Relaxed structures: Fd-3m La2Zr2O7(110) on Fd-3m Ge(110)

1 cell of La2Zr2O7(110) on 4 of Ge(110), with [1-10] along [1-10]; the film is strained by +4.9% and +4.9% in the plane and −2.8% along its normal. The learned potential PET-MAD placed the film on the substrate, for up to three pairs of terminations. DFT then relaxed up to 6 Å on each side of the interface, with the rest of the substrate held and the rest of the film rigid, and the same atoms of each slab alone.

The interface (88 Ge, 8 H, 20 La, 70 O and 20 Zr atoms), relaxed in r2SCAN+rVV10:
206
Lattice="8.0016 0 0 0 11.316 0 0 0 56" pbc="T T F"
H 2.002 5.136 7.347
H 6.002 5.136 7.347
H 2.002 10.794 7.347
H 6.002 10.794 7.347
H 0.011 1.942 7.35
H 4.012 1.942 7.35
H 0.011 7.6 7.35
H 4.012 7.6 7.35
Ge 0.004 2.852 8.592
Ge 4.005 2.852 8.592
Ge 2.004 4.229 8.592
Ge 6.005 4.229 8.592
Ge 0.004 8.509 8.592
Ge 4.005 8.509 8.592
Ge 2.004 9.887 8.592
Ge 6.005 9.887 8.592
Ge 2.004 0.001 10.564
Ge 6.005 0.001 10.564
Ge 0.004 1.418 10.563
Ge 4.005 1.418 10.563
Ge 2.004 5.659 10.564
Ge 6.005 5.659 10.564
Ge 0.004 7.076 10.563
Ge 4.005 7.076 10.563
Ge 0.002 2.829 12.566
Ge 4.003 2.829 12.566
Ge 2.003 4.246 12.566
Ge 6.004 4.246 12.566
Ge 0.002 8.487 12.566
Ge 4.003 8.487 12.566
Ge 2.003 9.904 12.566
Ge 6.004 9.904 12.566
Ge 2 0 14.567
Ge 6.001 0 14.567
Ge 0 1.414 14.567
Ge 4.001 1.414 14.567
Ge 2 5.658 14.567
Ge 6.001 5.658 14.567
Ge 0 7.073 14.567
Ge 4.001 7.073 14.567
Ge 0 2.829 16.567
Ge 4.001 2.829 16.567
Ge 2 4.244 16.567
Ge 6.001 4.244 16.567
Ge 0 8.487 16.567
Ge 4.001 8.487 16.567
Ge 2 9.902 16.567
Ge 6.001 9.902 16.567
Ge 2 0 18.567
Ge 6.001 0 18.567
Ge 0 1.414 18.567
Ge 4.001 1.414 18.567
Ge 2 5.658 18.567
Ge 6.001 5.658 18.567
Ge 0 7.073 18.567
Ge 4.001 7.073 18.567
Ge 0 2.829 20.568
Ge 4.001 2.829 20.568
Ge 2 4.244 20.568
Ge 6.001 4.244 20.568
Ge 0 8.487 20.568
Ge 4.001 8.487 20.568
Ge 2 9.902 20.568
Ge 6.001 9.902 20.568
Ge 2 0 22.568
Ge 6.001 0 22.568
Ge 0 1.414 22.568
Ge 4.001 1.414 22.568
Ge 2 5.658 22.568
Ge 6.001 5.658 22.568
Ge 0 7.073 22.568
Ge 4.001 7.073 22.568
Ge 6.002 4.208 24.549
Ge 0.007 2.81 24.57
Ge 3.983 2.81 24.588
Ge 1.99 4.246 24.576
Ge 0.032 8.517 24.567
Ge 4.015 8.501 24.558
Ge 2.027 9.932 24.595
Ge 6.024 9.907 24.569
Ge 6.048 5.725 26.424
Ge 1.974 5.715 26.511
Ge 4.011 7.065 26.518
Ge 0.015 1.373 26.628
Ge 4.036 1.425 26.646
Ge 7.994 7.154 26.579
Ge 5.982 11.248 26.635
Ge 2.04 11.257 26.704
Ge 0.144 3.396 28.032
Ge 4.247 3.214 28.357
Ge 1.957 9.355 28.39
Ge 5.83 9.495 28.416
Ge 6.184 4.704 28.645
Ge 2.156 4.571 28.699
Ge 3.962 7.919 28.803
Ge 7.881 8.084 28.892
La 7.839 0.451 29.959
Zr 3.512 0.576 29.959
O 4.65 2.242 29.958
O 5.49 10.559 29.997
O 1.955 10.308 30.078
O 1.891 1.641 30.277
O 7.466 2.03 31.667
La 1.472 3.667 31.742
O 3.843 0.1 31.816
La 5.71 3.734 31.767
O 7.622 5.146 31.828
O 7.665 10.262 31.781
Zr 5.495 9.533 31.946
O 3.574 4.651 32.015
Zr 1.709 9.369 31.982
O 3.633 8.66 32.122
O 6.126 7.896 33.024
O 1.222 7.777 33.117
La 3.528 6.339 33.463
Zr 7.584 6.341 33.483
O 1.817 10.65 33.483
La 7.632 0.74 33.606
O 5.519 10.673 33.564
Zr 3.633 0.766 33.701
O 2.076 2.142 33.818
O 5.142 2.177 33.844
O 1.239 5.004 33.985
O 5.985 5.028 33.978
O 7.63 2.643 35.443
Zr 1.629 3.522 35.447
Zr 5.63 3.525 35.447
O 7.631 7.249 35.446
O 3.63 7.805 35.447
La 1.628 9.179 35.446
La 5.63 9.182 35.447
O 7.63 10.555 35.446
O 3.627 11.112 35.445
O 3.63 4.401 35.452
O 1.998 2.102 36.982
O 5.259 2.099 36.978
O 1.257 4.943 36.98
O 6.001 4.943 36.98
Zr 3.628 0.694 37.3
La 7.63 0.694 37.299
La 3.63 6.352 37.3
Zr 7.632 6.352 37.301
O 1.258 7.76 37.622
O 6.003 7.764 37.621
O 1.996 10.6 37.618
O 5.259 10.6 37.621
O 3.63 1.591 39.154
O 7.631 2.147 39.154
La 1.629 3.524 39.154
La 5.629 3.521 39.154
O 3.629 4.897 39.153
O 7.628 5.454 39.152
O 3.629 8.301 39.15
Zr 1.629 9.183 39.154
Zr 5.63 9.18 39.154
O 7.631 10.059 39.16
O 1.258 7.757 40.686
O 5.999 7.76 40.689
O 2 10.601 40.687
O 5.258 10.601 40.688
Zr 3.631 0.694 41.008
La 7.63 0.694 41.008
La 3.63 6.352 41.006
Zr 7.629 6.352 41.008
O 2.003 2.106 41.328
O 5.258 2.102 41.329
O 1.258 4.942 41.328
O 5.996 4.941 41.326
O 7.63 2.643 42.858
Zr 1.629 3.522 42.861
Zr 5.63 3.525 42.862
O 3.63 4.401 42.867
O 7.631 7.249 42.861
O 3.63 7.805 42.861
La 1.628 9.179 42.861
La 5.63 9.182 42.862
O 7.63 10.555 42.861
O 3.627 11.112 42.86
O 1.994 2.094 44.368
O 5.269 2.088 44.372
O 1.198 4.896 44.374
O 6.001 4.961 44.364
Zr 3.61 0.825 44.598
La 7.572 0.799 44.635
Zr 7.62 6.228 44.902
O 1.974 10.657 44.944
O 5.319 10.683 44.937
La 3.753 6.412 44.959
O 1.19 7.727 45.286
O 6.037 7.73 45.289
O 3.631 4.706 46.431
O 3.642 8.579 46.376
Zr 1.734 9.373 46.418
O 3.635 1.614 46.471
La 1.583 3.562 46.53
Zr 5.551 9.453 46.457
O 7.668 1.924 46.59
La 5.591 3.444 46.648
O 7.642 5.055 46.59
O 7.642 10.09 46.632
O 2.011 10.584 48.041
O 5.061 10.631 48.007
La 0.033 0.515 48.345
Zr 3.669 0.887 48.27
O 1.833 1.901 48.566
O 5.161 2.143 48.618

The strained slab of Fd-3m La2Zr2O7(110) alone (20 La, 70 O and 20 Zr atoms), relaxed in r2SCAN+rVV10:
110
Lattice="8.0016 0 0 0 11.316 0 0 0 32" pbc="T T F"
O 5.433 1.883 6.595
O 2.093 2.099 6.562
La 7.264 0.505 6.821
Zr 3.596 0.872 6.879
O 5.288 10.546 7.105
O 2.23 10.592 7.149
La 1.66 3.436 8.525
O 7.656 10.109 8.537
O 7.625 1.939 8.555
La 5.701 3.525 8.631
O 7.671 4.989 8.577
O 3.665 1.575 8.681
O 3.653 4.689 8.703
Zr 1.732 9.43 8.704
Zr 5.547 9.357 8.742
O 3.647 8.569 8.819
O 1.251 7.7 9.864
O 6.129 7.709 9.857
La 3.511 6.363 10.219
O 5.333 10.648 10.217
O 1.961 10.661 10.223
Zr 7.665 6.21 10.255
La 7.705 0.755 10.502
Zr 3.671 0.8 10.554
O 2.016 2.068 10.768
O 5.289 2.077 10.774
O 1.31 4.943 10.782
O 6.08 4.883 10.773
O 7.661 2.613 12.283
Zr 1.66 3.492 12.287
Zr 5.661 3.495 12.287
O 3.661 4.371 12.292
O 7.662 7.219 12.286
O 3.661 7.775 12.286
La 1.66 9.149 12.286
La 5.661 9.152 12.287
O 7.661 10.525 12.286
O 3.659 11.082 12.285
O 2.029 2.072 13.822
O 5.29 2.069 13.818
O 1.288 4.913 13.82
O 6.032 4.913 13.819
Zr 3.659 0.664 14.14
La 7.662 0.664 14.139
La 3.661 6.322 14.14
Zr 7.663 6.322 14.14
O 1.289 7.73 14.462
O 6.035 7.734 14.461
O 2.027 10.569 14.458
O 5.29 10.57 14.461
O 3.662 1.561 15.993
O 7.662 2.117 15.994
La 1.66 3.494 15.994
La 5.66 3.491 15.994
O 3.66 4.867 15.993
O 7.659 5.424 15.992
O 3.66 8.271 15.99
Zr 1.66 9.153 15.994
Zr 5.661 9.15 15.994
O 7.662 10.029 16
O 1.29 7.727 17.525
O 6.03 7.73 17.529
O 2.032 10.571 17.527
O 5.289 10.571 17.528
Zr 3.663 0.664 17.848
La 7.662 0.664 17.847
La 3.661 6.322 17.846
Zr 7.66 6.322 17.848
O 2.034 2.076 18.168
O 5.29 2.072 18.169
O 1.289 4.912 18.168
O 6.028 4.912 18.166
O 7.661 2.613 19.698
Zr 1.66 3.492 19.701
Zr 5.661 3.495 19.702
O 3.661 4.371 19.707
O 7.662 7.219 19.701
O 3.661 7.775 19.701
La 1.66 9.149 19.701
La 5.661 9.152 19.702
O 7.661 10.525 19.7
O 3.659 11.082 19.7
O 2.025 2.064 21.207
O 5.3 2.058 21.212
O 1.229 4.866 21.214
O 6.033 4.931 21.204
Zr 3.641 0.795 21.438
La 7.604 0.769 21.475
Zr 7.651 6.198 21.742
La 3.785 6.382 21.799
O 2.006 10.627 21.784
O 5.35 10.653 21.776
O 1.221 7.697 22.126
O 6.069 7.7 22.129
O 3.674 8.549 23.216
O 3.667 1.584 23.311
O 3.663 4.676 23.271
Zr 1.766 9.344 23.258
Zr 5.582 9.423 23.297
O 7.7 1.894 23.43
La 1.615 3.532 23.37
O 7.673 5.025 23.43
La 5.623 3.414 23.488
O 7.673 10.06 23.472
O 5.092 10.601 24.847
O 2.042 10.554 24.881
Zr 3.7 0.857 25.11
La 0.064 0.485 25.184
O 1.864 1.871 25.406
O 5.192 2.113 25.458
